Relaxed point defects in Ge2Se3 (P21/c)

Each is one defect in a periodic cell, named by the atoms that it adds and removes. Nearby atoms may have rearranged, and its site needn't be the most stable one. Unless it was free, the lattice is the bulk crystal's, which may come from another functional.

One Se vacancy (Ge24Se35), relaxed in r2SCAN+rVV10:
59
Lattice="7.5878 0 -7.0354 15.1756 11.611 -14.0708 20.3364 0 0.0243" pbc="T T T"
Se 29.005 9.69 -18.718
Se 22.231 9.756 -18.681
Se 35.937 9.688 -18.591
Se 32.21 8.924 -17.345
Se 25.41 8.949 -17.168
Se 38.93 8.912 -17.241
Ge 30.151 11.436 -15.583
Ge 27.073 8.487 -15.455
Ge 22.996 11.312 -15.456
Ge 36.538 11.31 -15.518
Ge 19.906 9.004 -15.296
Ge 33.442 9.008 -15.322
Se 27.704 10.892 -15.237
Se 21.847 7.732 -15.071
Se 35.393 7.75 -15.115
Se 20.458 11.323 -15.127
Se 34.009 11.33 -15.139
Se 25.252 8.54 -13.851
Se 31.716 8.531 -13.777
Se 18.124 8.601 -13.797
Ge 15.819 6.197 -11.987
Ge 22.508 6.278 -11.998
Ge 29.444 6.07 -11.927
Ge 26.395 8.451 -11.805
Ge 33.032 8.488 -11.791
Ge 19.381 8.556 -11.814
Se 26.918 6.13 -11.595
Se 13.293 6.181 -11.618
Se 19.964 6.227 -11.583
Se 16.269 5.5 -9.444
Se 29.859 5.498 -9.392
Se 22.787 5.765 -9.373
Se 21.57 2.004 -9.31
Ge 10.071 3.167 -9.317
Ge 16.831 3.174 -9.306
Ge 23.417 3.424 -9.241
Ge 13.743 5.499 -9.061
Ge 20.243 5.874 -9.056
Ge 27.322 5.489 -9.042
Se 24.85 3.323 -7.355
Se 18.129 2.992 -7.338
Se 11.381 3.078 -7.349
Se 22.832 0.324 -5.958
Se 7.706 3.962 -5.969
Se 14.426 4.018 -5.97
Se 9.066 0.375 -5.947
Se 15.806 0.414 -5.872
Ge 20.271 0.19 -5.772
Ge 9.649 2.686 -5.798
Ge 16.364 2.746 -5.779
Ge 23.236 2.669 -5.762
Se 21.231 3.842 -5.817
Ge 6.538 0.393 -5.583
Ge 13.283 0.355 -5.53
Se 4.222 2.778 -3.828
Se 10.967 2.777 -3.831
Se 17.566 2.994 -3.762
Se 7.294 1.916 -2.44
Se 20.857 1.934 -2.446
